MoRu4Al3 (Cmmm)

This crystal was built from MoRu4Al3 (I4/mmm; itself a constructed crystal) by rearranging the Al and Mo atoms into a pattern of space group Cmmm.

How was it computed?
r2SCAN: meta-GGA DFT (VASP), gave the structure
PBEsol: plane-wave DFT (Quantum ESPRESSO), relaxed for itself
PET-MAD-S 1.6: machine-learned potential, relaxed for itself
LDA: plane-wave DFT (VASP), at the r2SCAN geometry

Computing times, on virtual CPUs of a shared Intel Xeon server
Method | k-points | One run
r2SCAN (VASP) | 6×6×6 | not given
r2SCAN (GPAW) | 6×6×6 | 9.1 min on 8 CPUs
PBEsol (Quantum ESPRESSO) | 6×6×6 | not given
LDA (VASP) | 6×6×6 | not given
SCAN+rVV10 (VASP) | 6×6×6 | not given
PET-MAD-S 1.6 | n/a | under 1 s on 1 CPU
One run is the wall time to compute the 16-atom cell from scratch, at fixed geometry with those k-points, plus any analysis of its bands, orbitals and charges, which differs between methods.

The density of states is a broadened average over interpolated bands, and can be 20% or more from the value at the Fermi level itself.

What does the calculation predict?
Formation energy (eV/atom): r2SCAN gives −0.641, PBEsol gives −0.551, PET-MAD-S 1.6 gives −0.587
Volume per atom (Å³): r2SCAN gives 13.66, PBEsol gives 13.51, PET-MAD-S 1.6 gives 13.68
Bulk modulus (GPa): PET-MAD-S 1.6 gives 208
Density of states within 0.4 eV of E_F (states/eV per atom): r2SCAN gives 0.33, PBEsol gives 0.40, LDA gives 0.41

It has no band gap in r2SCAN, and the states at the Fermi level are mainly Ru d.

What is known of its stability?
At 0 K, PET-MAD-S 1.6 finds no imaginary vibration at the zone centre.

Where are the atoms?
{"space_group": "Cmmm (No. 65)", "abc_angstrom": [6.015, 12.063, 6.024], "angles": [90, 90, 90], "sites": [["Al", "4i", 0, 0.1243, 0], ["Al", "4j", 0, 0.378, 0.5], ["Al", "4j", 0, 0.1262, 0.5], ["Mo", "4i", 0, 0.3719, 0], ["Ru", "8m", 0.25, 0.25, 0.2525], ["Ru", "8o", 0.2495, 0, 0.2503]]}